Relaxed structures from a DFT study of these cases:
- the reaction N-H* + TiCl4 → N-TiCl3* + HCl at a full inhibitor layer of acetic acid (bound by AcOH + NH2* → C2H3O2* + NH3; 4.3 per nm²), less one molecule per cell, on amorphous Si3N4 with 4.3 NH2 and 4.3 NH per nm²
- TiCl4 adsorbed on a full inhibitor layer of acetic acid (bound by AcOH + NH2* → C2H3O2* + NH3; 4.3 per nm²), less one molecule per cell, on amorphous Si3N4 with 4.3 NH2 and 4.3 NH per nm²
- the reaction [C2H3O2]* + TiCl4 → Cl* + [C2H3O2]TiCl3 at a full inhibitor layer of acetic acid (bound by AcOH + NH2* → C2H3O2* + NH3; 4.3 per nm²), less one molecule per cell, on amorphous Si3N4 with 4.3 NH2 and 4.3 NH per nm²
- the reaction [C2H3O2]* + TiCl4 → Cl* + [C2H3O2]TiCl3 at a full inhibitor layer of acetic acid (bound by AcOH + NH2* → C2H3O2* + NH3; 4.3 per nm²) on amorphous Si3N4 with 4.3 NH2 and 4.3 NH per nm²
- the reaction N-H* + TiCl4 → N-TiCl3* + HCl at a full inhibitor layer of acetic acid (bound by AcOH + NH2* → C2H3O2* + NH3; 4.3 per nm²) on amorphous Si3N4 with 4.3 NH2 and 4.3 NH per nm²
- TiCl4 adsorbed on a full inhibitor layer of acetic acid (bound by AcOH + NH2* → C2H3O2* + NH3; 4.3 per nm²) on amorphous Si3N4 with 4.3 NH2 and 4.3 NH per nm²

They can include metastable forms and reference structures, such as a clean host or a free molecule. Learned potentials proposed many of the starting structures, and made any amorphous part.

A slab (C10Cl4H33N41O10Si31Ti), relaxed in r2SCAN+rVV10 with the first 39 atoms held:
130
Lattice="10.7284 0 0 0.5929 10.8538 0 0 0 27.5" pbc="T T F"
H 2.188 4.547 6
H 5.754 2.33 6.18
H 10.494 4.261 6.169
H 3.997 7.335 6.398
H 6.981 8.052 6.417
H 3.483 2.948 6.589
H 6.258 10.457 6.727
H 5.228 4.859 6.786
Si 1.007 4.577 6.898
H 1.956 8.568 7.009
H 10.335 1.802 7.178
N 3.734 6.919 7.282
Si 5.192 1.868 7.478
N 3.711 2.662 7.536
N 8.811 6.255 7.483
H 2.967 10.382 7.474
N 5.474 0.144 7.553
H 8.732 0.884 7.605
H 11.187 8.916 7.608
N 0.959 6.191 7.706
Si 7.428 7.49 7.714
N 8.138 0.096 7.828
Si 4.791 5.75 7.882
Si 2.231 7.385 7.867
N 10.335 8.554 8.019
N 1.193 3.546 8.275
Si 10.277 6.88 8.401
N 3.258 10.443 8.433
Si 10.619 2.415 8.501
N 6.178 6.616 8.522
Si 6.697 0.455 8.707
N 6.376 2.136 8.839
Si 2.889 3.427 8.774
Si 9.291 9.658 8.783
Si 8.696 4.95 8.914
N 7.897 8.588 8.904
N 9.094 3.269 8.985
N 3.942 4.813 9.137
N 2.371 7.853 9.543
Si 2.256 0.793 9.621
N 0.534 1.147 9.592
Si 3.478 9.264 9.641
Si 7.489 3.037 9.844
N 9.8 5.957 9.787
N 7.271 4.746 9.882
N 3.088 2.256 9.98
N 4.972 8.642 10.025
Si 6.63 8.921 10.029
Si 6.415 6.201 10.212
N 7.115 10.528 10.334
N 9.662 10.499 10.317
Si 3.944 5.078 10.831
N 3.391 10.557 10.823
Si 10.514 0.272 10.931
Si 1.982 7.052 11.092
N 7.023 7.593 11.083
N 5.006 6.288 11.235
N 2.309 5.326 11.261
Si 10.036 5.742 11.45
N 7.775 2.5 11.484
Si 8.429 10.285 11.503
Si 3.69 2.443 11.585
N 4.688 3.78 11.612
Si 4.713 7.94 11.645
N 0.397 7.041 11.724
N 0.927 9.712 11.731
N 10.533 4.113 11.827
N 4.75 1.242 12.148
N 3.028 7.99 12.14
N 10.469 1.381 12.317
Si 9.419 2.784 12.289
Si 1.463 4.234 12.329
N 8.964 8.809 12.329
Si 4.367 10.703 12.276
Si 10.624 8.524 12.423
Si 6.452 1.692 12.515
N 2.234 2.688 12.526
N 8.729 6.01 12.51
Si 7.917 7.477 12.508
H 4.938 4.083 12.553
N 5.239 9.277 12.623
N 7.347 0.304 12.849
Si 2.146 9.329 12.891
Si 1.302 1.402 13.186
H 8.556 5.371 13.28
N 2.91 10.83 13.333
H 5.721 9.219 13.51
H 7.611 0.019 13.787
O 9.075 3.293 13.831
O 6.267 2.649 13.876
O 1.458 4.856 13.908
O 6.974 7.596 13.871
N 0.891 8.543 13.922
O 3.691 5.074 14.042
H 1.169 7.588 14.146
C 2.617 4.97 14.595
O 1.032 1.94 14.783
O 7.09 5.556 14.804
C 6.709 6.699 14.854
O 5.321 0.925 14.982
C 5.704 2.07 14.978
C 8.928 2.75 15.06
O 8.61 1.603 15.237
O 0.836 10.852 15.42
H 4.896 7.535 15.533
Cl 8.94 9.487 15.545
C 0.717 1.087 15.734
H 5.503 4.021 15.835
C 5.884 7.298 15.935
H 10.222 4.138 15.983
C 5.646 2.99 16.15
C 9.226 3.728 16.141
H 8.535 4.567 16.073
C 2.478 4.955 16.081
Ti 11.073 8.962 16.103
Cl 10.536 6.788 16.3
H 6.328 8.236 16.273
Cl 2.662 8.678 16.313
H 1.481 4.689 16.407
H 3.22 4.263 16.479
H 2.715 5.951 16.464
H 6.607 2.927 16.665
H 4.876 2.646 16.836
H 5.778 6.601 16.762
C 1.003 1.505 17.124
H 9.151 3.247 17.113
H 1.344 2.533 17.168
H 1.773 0.83 17.509
H 0.12 1.347 17.741
Cl 10.866 9.554 18.253

A slab (C10Cl4H33N41O10Si31Ti), relaxed in r2SCAN+rVV10 with the first 39 atoms held:
130
Lattice="10.7284 0 0 0.5929 10.8538 0 0 0 27.5" pbc="T T F"
H 2.188 4.547 6
H 5.754 2.33 6.18
H 10.494 4.261 6.169
H 3.997 7.335 6.398
H 6.981 8.052 6.417
H 3.483 2.948 6.589
H 6.258 10.457 6.727
H 5.228 4.859 6.786
Si 1.007 4.577 6.898
H 1.956 8.568 7.009
H 10.335 1.802 7.178
N 3.734 6.919 7.282
Si 5.192 1.868 7.478
N 3.711 2.662 7.536
N 8.811 6.255 7.483
H 2.967 10.382 7.474
N 5.474 0.144 7.553
H 8.732 0.884 7.605
H 11.187 8.916 7.608
N 0.959 6.191 7.706
Si 7.428 7.49 7.714
N 8.138 0.096 7.828
Si 4.791 5.75 7.882
Si 2.231 7.385 7.867
N 10.335 8.554 8.019
N 1.193 3.546 8.275
Si 10.277 6.88 8.401
N 3.258 10.443 8.433
Si 10.619 2.415 8.501
N 6.178 6.616 8.522
Si 6.697 0.455 8.707
N 6.376 2.136 8.839
Si 2.889 3.427 8.774
Si 9.291 9.658 8.783
Si 8.696 4.95 8.914
N 7.897 8.588 8.904
N 9.094 3.269 8.985
N 3.942 4.813 9.137
N 2.371 7.853 9.543
Si 2.267 0.799 9.618
N 0.545 1.157 9.588
Si 3.477 9.263 9.639
Si 7.49 3.036 9.836
N 9.802 5.959 9.786
N 7.269 4.741 9.881
N 3.092 2.269 9.993
N 4.976 8.648 10.019
Si 6.633 8.921 10.035
Si 6.417 6.2 10.214
N 7.119 10.53 10.336
N 9.662 10.522 10.309
Si 3.932 5.085 10.83
N 3.413 10.566 10.81
Si 10.532 0.263 10.915
Si 1.973 7.059 11.101
N 7.027 7.59 11.087
N 4.996 6.295 11.218
N 2.295 5.322 11.27
N 7.769 2.479 11.472
Si 10.024 5.747 11.45
Si 8.442 10.298 11.498
Si 3.689 2.448 11.605
N 4.665 3.801 11.648
Si 4.704 7.943 11.631
N 0.97 9.679 11.632
N 0.391 7.037 11.748
N 10.51 4.099 11.812
N 3.029 7.997 12.13
N 4.757 1.246 12.161
N 10.48 1.363 12.319
Si 9.417 2.762 12.276
Si 1.437 4.214 12.311
N 8.974 8.823 12.321
Si 4.381 10.696 12.255
Si 10.642 8.547 12.411
Si 6.463 1.681 12.51
N 8.69 5.999 12.48
Si 7.922 7.494 12.512
N 2.232 2.684 12.55
H 4.993 4.118 12.558
N 5.287 9.278 12.593
N 7.407 0.334 12.863
Si 2.144 9.336 12.878
Si 1.306 1.383 13.206
H 8.584 5.352 13.25
N 2.931 10.828 13.317
H 5.55 9.165 13.566
O 8.989 3.32 13.795
H 8.04 10.743 13.772
O 6.227 2.631 13.882
O 1.343 4.767 13.914
N 0.856 8.714 13.892
O 7.145 7.683 13.981
O 3.408 5.583 14.107
O 6.362 5.616 14.319
C 2.378 5.17 14.631
O 0.977 1.877 14.804
C 6.695 6.687 14.775
H 3.785 6.98 14.799
C 5.578 2.05 14.928
O 5.427 0.855 15.014
C 8.783 2.755 14.999
O 8.92 1.575 15.194
Cl 3.852 8.194 15.365
Cl 10.048 6.707 15.511
H 5.128 4.055 15.569
Ti 10.927 8.816 15.635
O 1.043 10.732 15.607
H 7.567 4.338 15.712
C 0.607 1.077 15.787
C 5.064 3.032 15.933
Cl 8.917 9.709 15.935
C 8.415 3.743 16.05
C 2.201 5.061 16.106
H 4.035 2.757 16.169
H 9.244 4.436 16.203
C 6.703 7.03 16.227
H 1.954 4.026 16.342
H 1.363 5.679 16.431
H 6.504 8.085 16.389
H 3.109 5.363 16.619
H 7.708 6.823 16.603
H 5.981 6.412 16.756
H 5.641 2.925 16.853
H 8.187 3.22 16.975
C 0.485 1.704 17.13
H 0.235 2.759 17.06
H 1.449 1.598 17.637
Cl 1.261 8.476 17.59
H 10.467 1.161 17.704

A slab (C10Cl3H32N41O10Si31Ti), relaxed in r2SCAN+rVV10 with the first 39 atoms held:
128
Lattice="10.7284 0 0 0.5929 10.8538 0 0 0 27.5" pbc="T T F"
H 2.188 4.547 6
H 5.754 2.33 6.18
H 10.494 4.261 6.169
H 3.997 7.335 6.398
H 6.981 8.052 6.417
H 3.483 2.948 6.589
H 6.258 10.457 6.727
H 5.228 4.859 6.786
Si 1.007 4.577 6.898
H 1.956 8.568 7.009
H 10.335 1.802 7.178
N 3.734 6.919 7.282
Si 5.192 1.868 7.478
N 3.711 2.662 7.536
N 8.811 6.255 7.483
H 2.967 10.382 7.474
N 5.474 0.144 7.553
H 8.732 0.884 7.605
H 11.187 8.916 7.608
N 0.959 6.191 7.706
Si 7.428 7.49 7.714
N 8.138 0.096 7.828
Si 4.791 5.75 7.882
Si 2.231 7.385 7.867
N 10.335 8.554 8.019
N 1.193 3.546 8.275
Si 10.277 6.88 8.401
N 3.258 10.443 8.433
Si 10.619 2.415 8.501
N 6.178 6.616 8.522
Si 6.697 0.455 8.707
N 6.376 2.136 8.839
Si 2.889 3.427 8.774
Si 9.291 9.658 8.783
Si 8.696 4.95 8.914
N 7.897 8.588 8.904
N 9.094 3.269 8.985
N 3.942 4.813 9.137
N 2.371 7.853 9.543
Si 2.263 0.794 9.62
N 0.541 1.156 9.586
Si 3.478 9.26 9.638
Si 7.489 3.036 9.843
N 9.798 5.96 9.787
N 7.27 4.744 9.882
N 3.089 2.261 9.987
N 4.973 8.634 10.012
Si 6.627 8.923 10.027
Si 6.418 6.201 10.215
N 7.107 10.531 10.337
N 9.646 10.527 10.309
Si 3.94 5.079 10.832
N 3.411 10.559 10.817
Si 10.516 0.273 10.906
Si 1.981 7.05 11.094
N 7.018 7.601 11.092
N 5.007 6.285 11.235
N 2.303 5.321 11.258
N 7.77 2.49 11.484
Si 10.029 5.741 11.45
Si 8.428 10.294 11.499
Si 3.682 2.445 11.599
N 4.675 3.785 11.631
Si 4.716 7.939 11.637
N 0.96 9.681 11.601
N 0.396 7.035 11.731
N 10.524 4.104 11.816
N 3.033 7.994 12.128
N 4.749 1.248 12.166
N 10.466 1.361 12.317
Si 9.419 2.774 12.281
Si 1.452 4.23 12.325
N 8.98 8.822 12.321
Si 4.372 10.704 12.273
Si 10.644 8.542 12.383
Si 6.451 1.691 12.521
N 2.224 2.683 12.54
N 8.699 5.997 12.486
Si 7.934 7.489 12.505
H 4.934 4.099 12.565
N 5.232 9.275 12.624
Si 2.14 9.349 12.827
N 7.339 0.297 12.86
Si 1.292 1.393 13.199
H 8.584 5.386 13.287
N 2.908 10.83 13.318
H 5.827 9.251 13.439
H 7.586 0 13.795
O 9.055 3.311 13.817
O 6.262 2.646 13.888
O 1.416 4.836 13.897
O 7.051 7.692 13.901
N 0.869 8.704 13.857
O 3.626 5.217 14.05
C 2.551 5.049 14.588
O 6.838 5.613 14.72
O 0.971 1.896 14.8
C 6.591 6.789 14.802
O 5.352 0.917 15.015
C 5.649 2.087 14.97
C 8.889 2.737 15.025
O 8.748 1.55 15.17
H 4.812 7.768 15.397
Cl 10.094 6.729 15.642
Ti 11.046 8.782 15.608
O 0.987 10.76 15.582
H 5.136 4.041 15.659
C 0.659 1.079 15.788
C 5.753 7.44 15.85
H 8.221 4.519 15.969
C 5.408 3.07 16.066
C 8.945 3.724 16.137
H 9.926 4.201 16.133
C 2.367 4.986 16.068
Cl 9.031 9.666 16.128
H 6.258 8.327 16.236
H 2.362 3.926 16.336
H 1.421 5.428 16.37
H 6.339 3.199 16.623
H 3.199 5.472 16.57
H 5.538 6.736 16.648
H 4.654 2.674 16.742
Cl 2.013 8.375 17.03
H 8.768 3.221 17.085
C 0.711 1.643 17.162
H 0.675 2.727 17.168
H 1.653 1.31 17.61
H 10.626 1.217 17.747

A slab (C10H33N41O10Si31), relaxed in r2SCAN+rVV10 with the first 39 atoms held:
125
Lattice="10.7284 0 0 0.5929 10.8538 0 0 0 25" pbc="T T F"
H 2.188 4.547 6
H 5.754 2.33 6.18
H 10.494 4.261 6.169
H 3.997 7.335 6.398
H 6.981 8.052 6.418
H 3.483 2.948 6.589
H 6.258 10.457 6.727
H 5.228 4.859 6.786
Si 1.007 4.577 6.898
H 1.956 8.568 7.009
H 10.335 1.802 7.179
N 3.734 6.919 7.282
Si 5.192 1.868 7.478
N 3.711 2.662 7.536
N 8.811 6.255 7.483
H 2.967 10.382 7.474
N 5.474 0.144 7.553
H 8.732 0.884 7.606
H 11.187 8.916 7.608
N 0.959 6.191 7.706
Si 7.428 7.49 7.714
N 8.138 0.096 7.828
Si 4.791 5.75 7.882
Si 2.231 7.385 7.867
N 10.335 8.554 8.019
N 1.193 3.546 8.275
Si 10.277 6.88 8.401
N 3.258 10.443 8.433
Si 10.619 2.415 8.501
N 6.178 6.616 8.522
Si 6.697 0.455 8.707
N 6.376 2.136 8.839
Si 2.889 3.427 8.774
Si 9.291 9.658 8.783
Si 8.696 4.95 8.914
N 7.897 8.588 8.904
N 9.094 3.269 8.985
N 3.942 4.813 9.137
N 2.371 7.853 9.543
Si 2.261 0.793 9.616
N 0.539 1.148 9.575
Si 3.479 9.26 9.636
Si 7.49 3.038 9.842
N 9.795 5.962 9.792
N 7.271 4.747 9.885
N 3.081 2.263 9.986
N 4.975 8.628 10
Si 6.625 8.926 10.02
Si 6.414 6.202 10.216
N 7.103 10.53 10.338
N 9.646 10.527 10.304
Si 3.935 5.083 10.832
N 3.409 10.557 10.809
Si 10.519 0.266 10.901
Si 1.98 7.065 11.102
N 7.005 7.611 11.105
N 5.008 6.285 11.24
N 2.304 5.331 11.274
N 7.766 2.5 11.484
Si 10.036 5.746 11.456
Si 8.427 10.299 11.496
Si 3.667 2.451 11.598
N 4.665 3.79 11.637
Si 4.732 7.947 11.636
N 0.965 9.687 11.613
N 0.396 7.043 11.744
N 10.51 4.105 11.834
N 4.744 1.252 12.144
N 3.048 8.003 12.131
N 10.461 1.359 12.29
Si 9.415 2.761 12.281
Si 1.446 4.233 12.334
N 8.992 8.832 12.317
Si 4.363 10.71 12.266
Si 10.661 8.558 12.418
Si 6.431 1.701 12.501
N 2.218 2.696 12.546
N 8.717 6.013 12.515
Si 7.953 7.504 12.499
H 4.89 4.1 12.581
N 5.208 9.278 12.65
Si 2.145 9.361 12.84
N 7.277 0.274 12.856
Si 1.275 1.396 13.201
H 8.581 5.398 13.31
H 6.011 9.371 13.253
N 2.919 10.848 13.306
H 7.77 0.22 13.744
O 9.05 3.173 13.85
O 6.253 2.662 13.867
O 1.347 4.951 13.865
O 7.069 7.707 13.897
N 0.875 8.781 13.87
O 3.564 5.12 14.186
C 2.428 5.3 14.574
H 0.977 8.064 14.573
O 0.838 1.816 14.733
C 6.686 6.856 14.872
O 5.209 1.02 15.01
C 5.603 2.162 14.956
C 8.937 2.546 15.043
O 7.17 5.76 15.01
H 4.742 7.635 15.096
O 8.625 1.387 15.162
H 5.552 4.173 15.705
C 5.617 7.456 15.725
H 2.868 0.199 15.92
C 1.584 1.857 15.874
C 2.1 5.958 15.881
H 2.548 6.953 15.899
H 10.227 3.886 16.047
H 1.027 6.022 16.048
C 5.465 3.153 16.064
H 8.517 4.309 16.134
H 5.944 8.426 16.102
C 9.223 3.478 16.172
H 1.773 10.641 16.233
C 1.958 0.524 16.432
O 1.864 2.916 16.374
H 5.36 6.784 16.539
H 4.517 2.985 16.572
H 2.555 5.374 16.679
H 6.272 2.961 16.776
H 9.148 2.949 17.119
H 2.163 0.62 17.495

A slab (C8ClH30N41O8Si31), relaxed in r2SCAN+rVV10 with the first 39 atoms held:
119
Lattice="10.7284 0 0 0.5929 10.8538 0 0 0 27.5" pbc="T T F"
H 2.188 4.547 6
H 5.754 2.33 6.18
H 10.494 4.261 6.169
H 3.997 7.335 6.398
H 6.981 8.052 6.417
H 3.483 2.948 6.589
H 6.258 10.457 6.727
H 5.228 4.859 6.786
Si 1.007 4.577 6.898
H 1.956 8.568 7.009
H 10.335 1.802 7.178
N 3.734 6.919 7.282
Si 5.192 1.868 7.478
N 3.711 2.662 7.536
N 8.811 6.255 7.483
H 2.967 10.382 7.474
N 5.474 0.144 7.553
H 8.732 0.884 7.605
H 11.187 8.916 7.608
N 0.959 6.191 7.706
Si 7.428 7.49 7.714
N 8.138 0.096 7.828
Si 4.791 5.75 7.882
Si 2.231 7.385 7.867
N 10.335 8.554 8.019
N 1.193 3.546 8.275
Si 10.277 6.88 8.401
N 3.258 10.443 8.433
Si 10.619 2.415 8.501
N 6.178 6.616 8.522
Si 6.697 0.455 8.707
N 6.376 2.136 8.839
Si 2.889 3.427 8.774
Si 9.291 9.658 8.783
Si 8.696 4.95 8.914
N 7.897 8.588 8.904
N 9.094 3.269 8.985
N 3.942 4.813 9.137
N 2.371 7.853 9.543
Si 2.257 0.793 9.616
N 0.534 1.142 9.576
Si 3.484 9.26 9.636
Si 7.493 3.037 9.834
N 9.802 5.956 9.785
N 7.27 4.744 9.879
N 3.079 2.261 9.985
N 4.98 8.635 10.026
Si 6.637 8.918 10.04
Si 6.418 6.199 10.214
N 7.106 10.53 10.346
N 9.642 10.504 10.32
Si 3.934 5.089 10.828
N 3.41 10.558 10.808
Si 10.515 0.259 10.906
Si 1.969 7.065 11.103
N 7.049 7.584 11.093
N 5.009 6.291 11.235
N 2.302 5.334 11.27
Si 10.044 5.743 11.444
N 7.778 2.499 11.468
Si 8.42 10.294 11.521
Si 3.671 2.455 11.595
N 4.667 3.795 11.625
Si 4.7 7.94 11.644
N 0.961 9.684 11.626
N 0.385 7.05 11.741
N 10.521 4.101 11.819
N 4.753 1.261 12.145
N 3.032 7.99 12.146
N 10.468 1.357 12.292
Si 9.425 2.759 12.266
Si 1.45 4.23 12.331
Si 4.382 10.711 12.251
Si 10.65 8.558 12.438
N 8.972 8.829 12.369
Si 6.443 1.719 12.494
N 2.224 2.693 12.543
N 8.724 5.993 12.503
Si 7.94 7.481 12.52
H 4.891 4.105 12.568
N 5.264 9.283 12.602
Si 2.144 9.361 12.85
N 7.307 0.313 12.868
Si 1.287 1.392 13.203
H 8.641 5.354 13.283
N 2.939 10.84 13.308
H 5.641 9.212 13.537
H 7.736 0.198 13.78
O 6.276 2.741 13.818
O 9.052 3.215 13.824
O 1.352 4.961 13.857
N 0.875 8.784 13.881
O 3.575 5.033 14.15
Cl 6.933 7.401 14.343
C 2.457 5.282 14.546
H 0.975 8.084 14.602
O 0.838 1.822 14.728
C 5.616 2.325 14.934
C 8.913 2.647 15.042
O 5.176 1.207 15.053
O 8.616 1.493 15.217
H 5.743 4.372 15.599
C 2.186 6.001 15.832
H 2.675 6.976 15.792
H 2.904 0.284 15.917
C 1.571 1.905 15.877
C 5.528 3.381 15.99
H 8.555 4.536 15.963
H 1.121 6.111 16.026
C 9.168 3.647 16.124
H 10.216 3.951 16.068
H 1.83 10.688 16.281
C 2 0.594 16.447
O 1.792 2.98 16.372
H 4.531 3.354 16.427
H 2.642 5.436 16.644
H 6.244 3.123 16.775
H 8.961 3.211 17.097
H 2.23 0.713 17.503

A molecule (C2Cl3H3O2Ti), relaxed in r2SCAN+rVV10:
11
C2Cl3H3O2Ti
C -1.328 -0.98 -0.624
C -0.319 -0.134 -1.33
O 0.562 0.465 -0.454
O -0.22 0.052 -2.502
H -0.815 -1.749 -0.043
H -1.999 -1.436 -1.346
H -1.89 -0.365 0.08
Ti 1.302 0.918 1.089
Cl 3.029 2.211 0.748
Cl 1.895 -0.925 2.103
Cl -0.218 1.943 2.278

A molecule (C2Cl3H3O2Ti), relaxed in r2SCAN+rVV10:
11
C2Cl3H3O2Ti
C -1.565 -1.359 -0.145
C -0.452 -0.383 -0.094
O 0.112 -0.087 1.025
O 0.003 0.205 -1.113
H -1.232 -2.302 0.291
H -1.901 -1.506 -1.166
H -2.383 -0.993 0.477
Ti 1.376 1.192 0.135
Cl 3.09 0.45 -0.996
Cl 2.253 1.623 2.109
Cl 0.699 3.161 -0.524

A slab (C8Cl4H32N42O8Si31Ti), relaxed in r2SCAN+rVV10 with the first 39 atoms held:
126
Lattice="10.7284 0 0 0.5929 10.8538 0 0 0 27.5" pbc="T T F"
H 2.188 4.547 6
H 5.754 2.33 6.18
H 10.494 4.261 6.169
H 3.997 7.335 6.398
H 6.981 8.052 6.417
H 3.483 2.948 6.589
H 6.258 10.457 6.727
H 5.228 4.859 6.786
Si 1.007 4.577 6.898
H 1.956 8.568 7.009
H 10.335 1.802 7.178
N 3.734 6.919 7.282
Si 5.192 1.868 7.478
N 3.711 2.662 7.536
N 8.811 6.255 7.483
H 2.967 10.382 7.474
N 5.474 0.144 7.553
H 8.732 0.884 7.605
H 11.187 8.916 7.608
N 0.959 6.191 7.706
Si 7.428 7.49 7.714
N 8.138 0.096 7.828
Si 4.791 5.75 7.882
Si 2.231 7.385 7.867
N 10.335 8.554 8.019
N 1.193 3.546 8.275
Si 10.277 6.88 8.401
N 3.258 10.443 8.433
Si 10.619 2.415 8.501
N 6.178 6.616 8.522
Si 6.697 0.455 8.707
N 6.376 2.136 8.839
Si 2.889 3.427 8.774
Si 9.291 9.658 8.783
Si 8.696 4.95 8.914
N 7.897 8.588 8.904
N 9.094 3.269 8.985
N 3.942 4.813 9.137
N 2.371 7.853 9.543
Si 2.256 0.793 9.618
N 0.536 1.142 9.575
Si 3.478 9.263 9.639
Si 7.49 3.035 9.846
N 9.807 5.951 9.784
N 7.271 4.744 9.885
N 3.084 2.258 9.985
N 4.972 8.645 10.033
Si 6.632 8.919 10.032
Si 6.418 6.201 10.213
N 7.111 10.529 10.334
N 9.657 10.506 10.316
Si 3.942 5.083 10.83
N 3.39 10.556 10.821
Si 10.514 0.282 10.92
Si 1.977 7.059 11.094
N 7.027 7.592 11.084
N 5.006 6.291 11.236
N 2.311 5.336 11.267
Si 10.041 5.738 11.448
N 7.758 2.479 11.477
Si 8.426 10.304 11.502
Si 3.685 2.447 11.592
N 4.682 3.786 11.618
Si 4.705 7.94 11.648
N 0.39 7.052 11.719
N 0.926 9.712 11.708
N 10.545 4.116 11.844
N 3.022 7.995 12.146
N 4.743 1.242 12.158
N 10.485 1.385 12.289
Si 9.405 2.791 12.339
Si 1.468 4.242 12.334
N 8.948 8.826 12.342
Si 4.363 10.701 12.273
Si 10.611 8.538 12.403
Si 6.443 1.694 12.497
N 2.247 2.7 12.548
N 8.731 6.015 12.498
Si 7.915 7.479 12.511
H 4.928 4.092 12.558
N 5.25 9.276 12.626
N 7.374 0.338 12.861
Si 2.135 9.341 12.878
Si 1.297 1.407 13.172
H 8.547 5.364 13.255
N 2.909 10.837 13.33
H 5.631 9.182 13.559
H 8.022 10.741 13.766
O 6.24 2.675 13.852
N 8.998 3.177 13.945
O 1.443 4.877 13.908
O 6.996 7.563 13.897
N 0.865 8.576 13.91
O 3.67 5.122 14.1
H 1.141 7.622 14.141
H 8.045 3.36 14.221
H 9.644 3.769 14.449
C 2.584 4.996 14.626
O 0.888 1.992 14.723
O 7.247 5.545 14.873
C 6.84 6.679 14.921
O 5.408 0.951 15.038
C 5.72 2.115 14.986
O 0.344 0.009 15.478
C 0.355 1.229 15.644
Cl 8.964 9.878 15.623
H 5.108 3.994 15.749
H 5.08 7.533 15.729
C 5.619 3.098 16.101
C 2.374 4.898 16.099
Cl 10.173 6.903 16.109
C 6.095 7.29 16.055
Ti 11.052 8.992 16.077
H 2.302 3.833 16.342
H 6.577 8.225 16.349
Cl 2.569 8.429 16.277
H 6.622 3.419 16.389
H 1.447 5.381 16.4
H 3.22 5.328 16.628
C 10.521 1.897 16.839
H 10.68 2.971 16.813
H 9.451 1.671 16.856
H 5.111 2.643 16.946
H 6.055 6.6 16.894
H 0.216 1.449 17.738
Cl 10.952 9.506 18.252

A slab (C8H32N42O8Si31), relaxed in r2SCAN+rVV10 with the first 39 atoms held:
121
Lattice="10.7284 0 0 0.5929 10.8538 0 0 0 25" pbc="T T F"
H 2.188 4.547 6
H 5.754 2.33 6.18
H 10.494 4.261 6.169
H 3.997 7.335 6.398
H 6.981 8.052 6.418
H 3.483 2.948 6.589
H 6.258 10.457 6.727
H 5.228 4.859 6.786
Si 1.007 4.577 6.898
H 1.956 8.568 7.009
H 10.335 1.802 7.179
N 3.734 6.919 7.282
Si 5.192 1.868 7.478
N 3.711 2.662 7.536
N 8.811 6.255 7.483
H 2.967 10.382 7.474
N 5.474 0.144 7.553
H 8.732 0.884 7.606
H 11.187 8.916 7.608
N 0.959 6.191 7.706
Si 7.428 7.49 7.714
N 8.138 0.096 7.828
Si 4.791 5.75 7.882
Si 2.231 7.385 7.867
N 10.335 8.554 8.019
N 1.193 3.546 8.275
Si 10.277 6.88 8.401
N 3.258 10.443 8.433
Si 10.619 2.415 8.501
N 6.178 6.616 8.522
Si 6.697 0.455 8.707
N 6.376 2.136 8.839
Si 2.889 3.427 8.774
Si 9.291 9.658 8.783
Si 8.696 4.95 8.914
N 7.897 8.588 8.904
N 9.094 3.269 8.985
N 3.942 4.813 9.137
N 2.371 7.853 9.543
Si 2.259 0.796 9.616
N 0.54 1.143 9.568
Si 3.48 9.262 9.636
Si 7.493 3.033 9.838
N 9.8 5.957 9.784
N 7.271 4.74 9.887
N 3.081 2.266 9.994
N 4.976 8.638 10.026
Si 6.635 8.917 10.035
Si 6.42 6.198 10.212
N 7.106 10.529 10.341
N 9.647 10.521 10.315
Si 3.933 5.093 10.829
N 3.413 10.561 10.808
Si 10.526 0.268 10.908
Si 1.963 7.076 11.107
N 7.049 7.582 11.075
N 5.011 6.292 11.242
N 2.306 5.345 11.279
Si 10.04 5.74 11.444
N 7.754 2.465 11.467
Si 8.429 10.319 11.508
Si 3.665 2.454 11.611
N 4.659 3.796 11.636
Si 4.692 7.944 11.638
N 0.961 9.675 11.61
N 11.105 7.055 11.735
N 10.527 4.098 11.8
N 4.74 1.256 12.181
N 3.028 7.999 12.153
N 10.486 1.364 12.284
Si 9.408 2.768 12.318
Si 1.441 4.227 12.306
Si 4.366 10.706 12.26
Si 10.633 8.564 12.427
N 8.952 8.845 12.364
Si 6.44 1.709 12.491
N 8.725 6.008 12.502
Si 7.938 7.486 12.495
N 2.226 2.704 12.566
H 4.902 4.104 12.574
N 5.268 9.282 12.605
N 7.381 0.361 12.882
Si 2.124 9.37 12.86
Si 1.283 1.397 13.219
H 8.632 5.39 13.301
N 2.93 10.842 13.316
H 5.61 9.175 13.549
H 7.886 10.706 13.749
O 6.225 2.731 13.828
N 8.983 3.169 13.918
O 1.295 4.935 13.855
O 7 7.573 13.89
N 0.842 8.806 13.864
H 8.045 3.425 14.178
O 3.493 5.213 14.219
H 9.678 3.646 14.471
C 2.339 5.313 14.588
O 0.853 1.938 14.733
H 0.886 8.269 14.713
C 6.849 6.74 14.94
C 5.771 2.198 14.992
O 5.604 1.01 15.137
O 7.541 5.769 15.131
H 4.806 7.197 15.231
H 4.814 3.973 15.634
C 5.725 7.183 15.821
C 0.511 1.271 15.865
C 1.949 5.851 15.935
C 5.525 3.242 16.028
H 0.89 6.094 15.986
O 0.739 0.108 16.052
H 6.449 3.79 16.224
H 2.557 6.722 16.176
H 5.911 8.199 16.176
H 9.51 2.298 16.485
H 2.17 5.084 16.683
H 5.615 6.503 16.661
C 10.538 2.176 16.834
H 5.149 2.779 16.937
H 0.267 3.165 16.852
H 10.534 1.729 17.824
